Relaxed surfaces of AlN (F-43m)

Miller indices refer to the conventional cell with roughly a = 4.4 Å. A slab's termination, or an adsorbate's site, needn't be the most stable one. Unless it was free, the lattice is the bulk crystal's, which may come from another functional.

A (110) slab (10 Al and 10 N atoms), relaxed in r2SCAN+rVV10:
20
Lattice="3.0866 0 0 0 4.3651 0 0 0 27.8097" pbc="T T F"
N 1.543 1.034 6.978
Al 0 0.166 7.15
Al 1.543 2.171 8.455
N 0 3.247 8.495
N 1.543 1.083 10.043
Al 0 4.355 10.059
Al 1.543 2.168 11.586
N 0 3.26 11.592
N 1.543 1.079 13.133
Al 0 4.353 13.135
Al 1.543 2.171 14.675
N 0 3.261 14.677
N 1.543 1.078 16.218
Al 0 4.351 16.224
Al 1.543 2.172 17.751
N 0 3.266 17.767
N 1.543 1.064 19.315
Al 0 4.354 19.354
Al 1.543 2.349 20.66
N 0 3.217 20.832

A (331) slab (15 Al and 15 N atoms), relaxed in r2SCAN+rVV10 with the first 12 atoms held:
30
Lattice="3.0866 0 0 1.5433 6.7271 0 0 0 28.1903" pbc="T T F"
Al 1.543 3.187 11.216
N 0 0 11.967
Al 3.087 5.665 12.217
N 1.543 2.478 12.969
Al 3.087 1.416 13.219
N 3.087 4.957 13.97
Al 1.543 3.895 14.22
N 3.087 0.708 14.971
Al 3.087 6.373 15.222
N 1.543 3.187 15.973
Al 3.087 2.124 16.223
N 3.087 5.665 16.974
N 1.543 0.964 7.03
Al 3.087 0.18 7.388
Al 1.543 2.503 8.098
N 3.087 3.483 8.096
N 1.543 5.987 9.001
Al 3.087 4.927 9.209
N 1.543 1.767 9.988
Al 3.087 0.728 10.21
N 3.087 4.247 11.015
Al 1.543 4.595 17.193
N 3.087 1.426 17.994
Al 1.543 0.373 18.176
N 1.543 3.895 19.001
Al 3.087 2.833 19.283
N 3.087 6.351 20.008
Al 1.543 5.343 20.132
N 3.087 2.062 20.973
Al 1.543 1.182 21.084
